Relaxed structures: amorphous Hf36Nb29Y29Si6 oxide

A learned potential made each cell by melting and quenching, and DFT then relaxed it at 0 K.

A cell of the glass, with its volume free (Hf12Nb10O68Si2Y10), relaxed in r2SCAN+rVV10:
102
Lattice="11.0115 0 0 0 11.0115 0 0 0 11.0115" pbc="T T T"
O 6.631 6.592 0.016
O 1.548 3.926 0.179
Hf 6.389 8.645 0.187
O 9.742 3.849 0.321
O 0.05 10.188 0.89
O 5.606 1.669 1.034
O 4.269 4.905 1.071
Nb 8.289 6.163 1.051
Y 8.865 0.059 1.226
Y 3.715 2.914 1.204
O 1.722 7.627 1.349
Nb 0.115 3.302 1.467
O 9.861 6.958 1.46
O 4.802 8.821 1.497
O 3.133 0.318 1.579
Nb 1.286 0.474 1.818
Hf 5.079 10.87 1.82
O 6.999 10.117 1.862
O 10.48 1.561 2.009
Y 3.812 6.844 1.984
O 7.359 7.528 2.112
O 1.743 2.373 2.181
O 7.865 4.908 2.447
Y 0.015 8.42 2.619
O 8.161 1.491 2.931
O 10.95 4.397 2.923
O 9.344 9.81 3.067
O 4.243 2.507 3.335
O 0.919 10.571 3.37
O 5.114 5.914 3.495
Hf 7.448 9.521 3.842
Hf 8.074 3.188 3.896
O 2.744 5.035 3.851
Hf 6.979 6.456 3.859
O 5.179 10.652 3.932
O 3.318 7.977 4.083
O 0.116 6.867 4.248
Y 9.897 0.541 4.373
O 5.926 8.294 4.444
Nb 0.896 5.207 4.539
O 8.369 7.811 4.601
Nb 3.401 3.062 4.815
O 8.004 5.051 5
O 9.534 2.563 5.053
O 1.53 3.138 5.088
Nb 4.282 9.316 5.07
Hf 3.993 6.209 5.189
O 7.885 10.853 5.229
O 6.659 2.922 5.268
O 6.09 6.246 5.802
O 2.821 10.382 5.763
O 10.725 4.819 5.903
O 0.342 0.619 6.099
O 3.96 1.815 6.104
O 4.286 4.33 6.063
O 2.05 6.053 6.059
Y 9.329 6.578 6.093
Y 6.212 0.914 6.408
O 4.114 7.754 6.481
O 0.785 8.998 6.45
Nb 6.68 4.527 6.647
Si 1.394 10.494 6.566
O 5.394 9.795 6.734
Y 10.975 2.794 6.804
Hf 1.456 7.384 7.423
Hf 6.053 7.74 7.432
O 8.321 4.754 7.525
O 6.009 3.077 7.703
O 8.062 7.867 7.652
O 10.545 7.061 7.792
Hf 3.942 2.867 7.961
O 1.891 2.802 8.139
O 5.937 5.788 8.094
O 1.729 10.832 8.167
O 7.325 0.578 8.28
O 9.372 2.257 8.415
O 4.726 1.026 8.48
O 10.876 4.284 8.637
O 2.732 8.293 8.576
O 3.352 4.77 8.709
Y 4.124 10.017 8.9
Si 8.736 0.873 8.991
O 9.918 10.757 9.044
O 5.656 8.409 9.236
Hf 9.343 7.9 9.251
Hf 8.878 4.076 9.427
Nb 1.583 4.363 9.351
O 1.378 6.3 9.422
O 0.207 8.625 9.818
Nb 0.733 10.58 9.857
O 4.431 2.921 10.034
Hf 6.074 1.629 10.06
O 7.073 3.627 10.1
Y 5.196 5.162 10.116
O 8.96 6.087 10.061
O 8.187 1.192 10.506
Nb 2.113 7.799 10.484
O 2.411 9.781 10.534
O 3.754 7.043 10.702
O 8.332 8.961 10.674
O 5.527 10.594 10.658
O 0.979 1.177 10.752

A cell of the glass, with its volume free (Hf12Nb10O68Si2Y10), relaxed in r2SCAN+rVV10:
102
Lattice="10.9501 0 0 0 10.9501 0 0 0 10.9501" pbc="T T T"
O 8.385 4.271 0.29
O 6.381 2.444 0.405
Hf 10.572 4.888 0.543
O 3.871 2.187 0.599
O 4.711 4.555 0.581
O 9.362 6.537 0.66
Y 4.627 8.757 0.734
Nb 1.612 10.189 0.853
Y 7.584 0.146 0.977
Nb 3.036 5.544 1
Hf 9.777 8.426 1.047
Si 7.611 3.221 1.219
Hf 1.938 2.283 1.44
O 0.094 3.09 1.415
O 6.418 7.376 1.355
O 1.13 6.012 1.531
O 8.578 2.054 1.803
O 9.507 10.329 1.871
O 0.621 8.797 1.996
O 3.124 9.973 2.012
Nb 4.939 2.921 2.133
O 3.533 6.961 2.117
O 2.891 4.055 2.278
O 1.078 0.568 2.366
O 6.716 3.843 2.425
O 5.884 1.279 2.768
O 6.76 9.87 2.835
O 9.587 4.523 2.943
O 3.406 1.916 3.048
Hf 10.171 2.477 3.142
Hf 7.155 7.827 3.106
O 9.196 8.162 3.123
Y 1.689 7.297 3.35
Nb 10.269 9.837 3.59
O 1.123 2.705 3.839
Si 6.099 0.064 3.861
O 4.673 3.919 3.878
O 7.285 5.957 3.872
O 9.839 0.665 3.994
Y 2.503 0.241 4.138
O 1.055 9.385 4.274
O 1.624 5.219 4.435
O 4.681 10.421 4.435
Nb 2.811 3.479 4.453
Nb 8.562 4.682 4.525
O 5.742 7.913 4.466
O 8.993 2.844 4.842
Y 5.368 5.693 5.046
O 3.304 7.19 5.014
O 7.048 0.394 5.107
O 9.741 9.57 5.471
O 3.014 2.037 5.644
O 9.667 5.572 5.654
Hf 4.387 8.786 5.701
O 0.806 7.497 5.839
O 0.775 0.424 5.924
Y 8.964 0.754 6.003
O 6.98 4.351 5.98
O 3.462 4.697 6.044
O 2.741 9.844 5.983
Nb 1.979 6.034 6.157
Nb 0.661 9.565 6.444
O 7.966 7.387 6.509
O 5.36 6.882 6.969
O 0.723 5.15 7.37
Hf 9.625 6.535 7.445
O 5.293 9.414 7.386
Y 2.447 0.892 7.515
O 8.897 2.381 7.661
O 2.817 6.94 7.729
Hf 7.404 3.771 7.818
Nb 6.82 8.101 7.778
O 10.239 0.004 7.9
O 10.568 8.307 7.923
O 7.651 9.904 7.983
O 1.638 9.822 8.089
O 1.081 2.42 8.274
O 8.635 5.165 8.482
O 6.372 2.257 8.666
Hf 4.423 6.085 8.665
Y 5.84 0.13 8.798
O 3.337 4.239 8.846
O 4.018 1.371 8.909
O 8.389 7.607 8.94
Hf 10.134 1.725 9.04
Nb 1.3 4.192 9.027
O 5.959 4.738 9.06
Hf 9.309 9.583 9.165
Y 1.538 7.948 9.302
O 5.817 7.449 9.418
O 0.447 5.909 9.745
O 10.539 3.552 9.849
Hf 4.818 3.001 9.851
O 8.917 0.561 10.085
O 3.353 6.645 10.335
O 0.024 9.195 10.497
Y 7.42 6.254 10.57
O 2.751 9.238 10.589
O 5.779 10.358 10.792
O 1.441 0.88 10.855
O 1.863 4.076 10.903
O 8.277 9.108 10.919

A cell of the glass, with its volume free (Hf12Nb9O64Si2Y9), relaxed in r2SCAN+rVV10:
96
Lattice="10.6037 0 0 0 10.6037 0 0 0 10.6037" pbc="T T T"
O 10.226 5.426 0.056
O 8.813 0.036 0.242
O 7.995 4.25 0.366
O 6.818 1.979 0.744
Nb 6.095 3.855 0.738
O 10 2.372 0.911
Y 3.045 2.667 0.884
Nb 0.541 7.148 0.938
Nb 5.725 8.584 0.898
O 7.351 7.535 0.963
O 1.038 8.924 1.103
O 4.432 10.065 1.261
O 4.311 4.732 1.428
Y 10.524 0.211 1.61
O 2.058 6.312 1.669
O 2.195 0.615 1.805
O 4.603 7.269 1.819
Y 9.492 4.346 2.04
O 9.906 6.717 2.323
Si 3.548 0.064 2.516
O 5.95 3.46 2.576
O 7.692 5.504 2.724
O 9.251 9.309 2.743
O 6.394 9.003 2.821
Y 6.633 1.325 2.935
O 4.317 1.447 2.955
Hf 3.562 5.849 3.021
Hf 8.076 7.538 2.968
O 2.635 3.57 3.094
O 8.166 2.977 3.423
O 10.416 0.88 3.625
O 3.57 9.566 3.682
O 0.072 3.659 3.823
Si 1.545 4.118 4.214
Hf 6.757 4.528 4.218
O 1.829 5.718 4.25
O 6.496 6.861 4.372
O 7.97 0.499 4.531
O 4.648 4.77 4.503
Nb 5.321 8.387 4.516
Nb 9.697 9.744 4.596
Hf 3.979 2.69 4.702
O 3.787 7.303 4.678
O 0.761 9.088 4.713
Hf 9.417 2.179 4.753
O 5.962 2.393 4.949
O 8.596 8.172 4.895
O 5.651 10.212 5.068
O 8.314 4.877 5.482
O 2.26 3.641 5.592
O 3.428 1.101 5.697
Y 2.566 9.657 5.745
O 9.969 0.509 6.057
Nb 6.718 0.727 6.248
O 7.947 2.147 6.43
O 10.235 3.09 6.422
Y 2.806 5.837 6.374
O 5.577 8.106 6.497
Y 7.726 7.045 6.637
O 1.98 7.869 6.905
O 6.459 5.045 7.06
O 1.565 0.482 7.199
O 4.341 3.093 7.172
Hf 8.386 3.939 7.318
O 7.433 9.905 7.343
O 9.565 8.257 7.476
Nb 0.072 1.576 7.56
O 5.444 0.754 7.677
O 0.986 5.7 7.731
Hf 3.316 1.37 7.861
O 3.604 9.793 8.014
O 8.827 5.671 8.235
Nb 0.628 7.776 8.193
O 1.565 2.686 8.285
Nb 5.366 4.172 8.299
O 3.98 5.536 8.255
Hf 5.54 9.204 8.266
O 9.307 0.734 8.623
O 7.074 3.156 8.748
O 7.225 7.699 8.749
O 9.694 3.152 8.839
O 0.763 9.435 9.009
Hf 0.689 4.388 9.163
Hf 8.597 9.404 9.201
O 3.024 1.113 9.845
O 1.719 7.163 9.825
O 4.531 8.183 9.929
O 6.038 5.472 10.042
Hf 8.119 6.223 10.012
O 6.563 9.706 10.037
O 4.779 3.204 10.06
O 9.573 7.795 10.11
Hf 8.534 2.013 10.207
Y 2.668 9.613 10.156
O 2.16 4.272 10.426
Y 3.643 6.075 10.39

A cell of the glass, with its volume free (Hf12Nb10O68Si2Y10), relaxed in r2SCAN+rVV10:
102
Lattice="10.9152 0 0 0 10.9152 0 0 0 10.9152" pbc="T T T"
Nb 3.906 7.301 0.081
Y 6.916 9.326 0.093
Hf 0.928 8.441 0.215
Nb 5.633 4.719 0.574
O 5.869 0.317 0.653
O 0.731 2.102 0.697
O 7.47 4.821 0.711
O 2.227 6.787 0.724
Nb 10.194 0.809 0.827
O 8.788 2.317 0.976
O 3.897 1.858 1.111
Hf 8.735 6.489 1.096
O 4.645 8.757 1.143
O 5.492 6.509 1.207
O 8.493 10.672 1.249
Y 0.369 4.159 1.338
O 10.305 7.766 1.385
O 2.068 9.478 1.635
Hf 3.954 10.637 1.576
O 7.629 8.08 1.934
O 5.091 4.06 2.197
Y 7.059 1.388 2.279
O 2.386 4.283 2.279
O 10.772 0.073 2.554
O 9.462 5.203 2.614
Hf 3.542 2.702 2.91
Y 9.203 9.332 2.896
O 3.68 6.983 2.977
Y 5.627 8.057 3.047
O 2.824 0.698 3.053
O 5.313 10.33 3.099
O 10.628 3.027 3.324
O 7.845 3.289 3.391
Hf 1.42 10.041 3.468
Nb 2.713 5.66 3.628
Si 9.311 3.938 3.668
O 5.234 2.107 3.809
O 0.846 5.924 3.791
O 8.192 0.4 3.903
O 6.911 6.338 3.951
O 0.102 8.687 4.156
O 3.097 9.244 4.365
Y 6.206 4.2 4.463
O 3.955 4.483 4.605
O 2.456 2.61 4.739
O 7.748 9.051 4.762
Y 4.07 0.355 4.907
Si 7.567 10.616 5.194
O 1.265 0.216 5.311
O 9.459 4.07 5.341
Y 0.402 2.358 5.41
O 2.58 6.555 5.445
Hf 0.439 7.027 5.429
O 5.338 7.851 5.354
O 9.324 6.965 5.479
Nb 7.499 7.2 5.557
O 6.058 0.001 5.704
Nb 3.579 8.135 5.935
O 6.976 3.027 6.225
Nb 3.369 3.514 6.415
O 6.862 5.547 6.368
O 1.411 8.496 6.526
O 8.219 0.315 6.569
O 4.44 1.991 6.608
O 3.54 10.011 6.759
O 1.668 3.215 7.139
O 0.637 5.839 7.142
Nb 1.02 10.29 7.055
Hf 6.382 1.409 7.18
Hf 8.302 4.295 7.205
O 10.844 1.127 7.309
O 4.295 4.804 7.271
O 7.294 7.902 7.389
O 3.937 7.707 7.713
O 10.23 9.543 7.716
O 9.122 6.11 7.995
Y 5.697 6.311 8.248
Hf 9.205 0.407 8.385
O 9.839 3.747 8.461
O 1.95 10.858 8.526
O 7.791 1.959 8.559
Hf 8.958 8.041 8.642
O 5.348 0.415 8.697
Nb 10.898 5.502 8.844
Hf 3.9 9.647 8.774
O 7.175 4.567 8.894
Y 1.165 2.261 9.18
O 8.155 9.875 9.269
O 3.421 2.49 9.352
O 10.846 7.36 9.539
O 5.277 8.316 9.668
O 9.937 1.573 9.831
O 1.151 4.414 9.852
O 2.658 8.463 9.911
O 4.492 5.607 10.09
Nb 4.705 1.556 10.227
Hf 8.388 3.386 10.156
O 8.058 7.407 10.299
O 3.613 10.803 10.455
O 6.111 2.885 10.65
O 9.736 5.022 10.753
O 10.872 10.215 10.761

A cell of the glass, with its volume free (Hf12Nb10O68Si2Y10), relaxed in r2SCAN+rVV10:
102
Lattice="10.9481 0 0 0 10.9481 0 0 0 10.9481" pbc="T T T"
O 8.302 3.971 0.029
Y 9.045 6.734 0.413
O 5.53 3.294 0.527
Hf 0.228 0.717 0.551
O 3.979 0.875 0.553
O 4.91 8.928 0.748
O 1.383 9.85 0.675
O 2.457 3.741 1.015
O 0.236 5.939 0.95
O 7.504 8.372 1
O 7.122 5.927 1.147
Y 7.568 2.202 1.3
Nb 0.918 7.787 1.271
O 10.093 8.535 1.313
O 10.932 2.689 1.547
Nb 5.828 7.193 1.522
Hf 3.298 10.204 1.544
O 7.456 10.727 1.639
Y 3.921 2.554 2.232
Nb 0.653 4.456 2.308
O 2.621 8.298 2.297
O 10.253 10.943 2.303
O 4.891 5.935 2.527
Hf 8.751 9.513 2.49
O 2.132 0.75 2.567
O 5.877 1.594 2.795
O 6.824 4.147 3.019
O 8.835 2.089 3.076
O 2.036 5.459 3.074
O 0.445 7.464 3.139
O 10.028 5.087 3.162
O 4.323 10.561 3.223
O 5.959 8.061 3.259
Hf 10.735 1.612 3.544
O 8.598 7.666 3.462
Si 5.592 4.968 3.653
O 1.008 3.237 3.783
O 4.405 3.918 3.925
Nb 6.118 0.396 4.179
Hf 2.267 7.432 4.184
O 7.497 9.91 4.33
Y 8.186 3.539 4.511
Hf 2.828 0.219 4.605
Hf 10.071 6.698 4.61
O 0.697 0.22 4.784
Nb 6.981 7.966 4.845
Y 2.52 4.368 5.012
O 6.268 5.807 4.97
O 3.72 6.402 4.995
O 2.983 2.099 5.06
O 2.461 9.142 5.177
O 6.915 1.71 5.253
O 10.643 8.611 5.29
O 9.968 2.287 5.363
O 4.847 0.047 5.546
O 1.025 6.304 5.544
O 9.558 4.977 5.683
O 8.44 7.329 5.94
O 5.746 8.213 6.221
Nb 0.606 9.86 6.233
O 5.013 3.112 6.61
O 2.385 0.079 6.829
Nb 10.272 3.441 6.814
O 1.162 3.513 6.805
Hf 4.729 6.191 6.771
O 7.929 3.575 6.877
O 3.166 5.007 7.157
O 10.188 10.591 7.214
Y 3.109 2.217 7.291
Nb 6.527 2.314 7.268
Y 4.34 9.877 7.407
Y 8.16 5.79 7.475
O 1.104 8.473 7.729
O 7.508 0.719 7.764
Y 1.344 5.954 7.9
O 3.792 7.523 7.96
O 6.051 5.555 8.129
O 4.821 1.032 8.208
O 10.168 4.963 8.183
O 9.922 2.275 8.277
Hf 9.164 0.395 8.786
O 6.428 3.105 9.064
O 5.709 9.235 9.275
O 3.053 9.705 9.395
O 3.44 3.051 9.462
Nb 1.189 9.102 9.52
O 8.035 6.196 9.59
O 0.116 10.659 9.647
O 1.313 4.597 9.697
O 8.4 9.707 9.793
Hf 4.157 7.969 9.883
Hf 5.012 1.869 10.071
Y 10.192 3.514 10.077
O 10.941 7.781 10.124
Hf 6.553 4.881 10.217
O 1.192 2.099 10.315
Si 2.171 3.426 10.395
O 6.661 0.778 10.515
O 9.413 1.347 10.706
O 5.099 6.391 10.707
O 2.33 7.621 10.665
Nb 6.846 9.865 10.732

A cell of the glass, with its volume free (Hf12Nb9O64Si2Y9), relaxed in r2SCAN+rVV10:
96
Lattice="10.7201 0 0 0 10.7201 0 0 0 10.7201" pbc="T T T"
O 9.265 5.352 0.035
O 4.143 3.776 0.1
O 1.519 7.111 0.123
Nb 1.104 9.175 0.249
Hf 0.561 2.399 0.382
O 5.73 10.181 0.445
Y 5.401 1.961 0.514
O 6.706 5.58 0.488
O 4.69 7.533 0.741
O 3.525 0.461 0.774
Y 3.277 5.742 0.937
O 0.798 0.375 1.112
O 7.931 7.973 1.156
Nb 4.385 9.412 1.421
O 8.689 10.436 1.469
O 9.731 2.527 1.716
O 7.098 2.53 1.772
Y 8.371 4.349 1.789
O 2.406 8.927 1.755
Nb 6.223 6.846 1.856
O 10.546 8.52 1.892
O 1.618 3.133 2.034
Si 8.947 8.896 2
O 5.85 8.632 2.605
Hf 8.456 1.378 2.682
O 4.377 2.244 2.731
O 10.267 4.992 2.734
Y 2.146 0.881 2.809
O 1.983 5.949 2.765
O 4.836 5.986 2.83
O 7.452 6.007 3.17
O 4.133 10.371 3.167
Hf 1.424 7.879 3.314
Nb 1.036 4.402 3.483
O 8.501 8.907 3.546
O 6.746 0.582 3.655
Nb 5.005 1.258 4.1
O 8.118 3.681 4.051
O 1.282 9.81 4.116
O 3.174 7.809 4.294
O 9.637 1.091 4.383
O 1.266 2.546 4.424
Hf 6.604 9.316 4.439
Si 7.547 5.093 4.575
O 3.066 4.56 4.845
O 0.175 7.398 4.796
O 3.105 1.104 4.941
Hf 4.397 6.319 4.952
Y 9.92 9.5 5.103
O 6.032 4.939 5.224
O 5.972 7.6 5.223
O 0.284 4.613 5.33
O 5.196 10.334 5.554
O 4.98 2.386 5.673
O 8.411 5.938 5.682
Y 2.947 9.599 5.681
Nb 2.97 2.928 5.802
Nb 10.604 2.017 5.87
O 7.823 9.595 5.921
Hf 10.333 6.183 6.397
O 0.108 0.27 6.59
O 3.839 7.133 6.768
O 1.559 2.553 6.971
O 9.366 2.706 6.963
O 9.64 8.134 7.005
Y 7.299 7.762 7.125
Y 6.098 3.753 7.167
O 7.009 1.711 7.299
O 1.6 8.782 7.3
O 3.851 3.798 7.385
Hf 5.565 0.329 7.468
O 3.562 10.594 7.555
O 6.499 5.779 7.936
O 1.116 6.252 7.952
Hf 10.584 9.545 8.127
O 9.375 5.679 8.254
O 6.245 9.459 8.308
Hf 2.771 7.423 8.363
O 8.977 10.685 8.632
Nb 8.386 1.889 8.783
O 4.742 1.531 9.059
O 7.43 3.666 9.066
Hf 3.003 3.815 9.235
O 7.763 7.524 9.31
Hf 3.074 0.356 9.435
Nb 7.735 5.646 9.399
O 3.39 5.82 9.395
O 1.059 10.453 9.483
O 2.083 2.063 9.737
O 9.918 2.48 9.663
Hf 0.146 6.023 9.79
O 10.393 8.369 9.851
O 2.983 9.016 9.93
O 7.284 1.201 10.085
Y 7.589 9.624 10.116
O 1.253 4.396 10.289
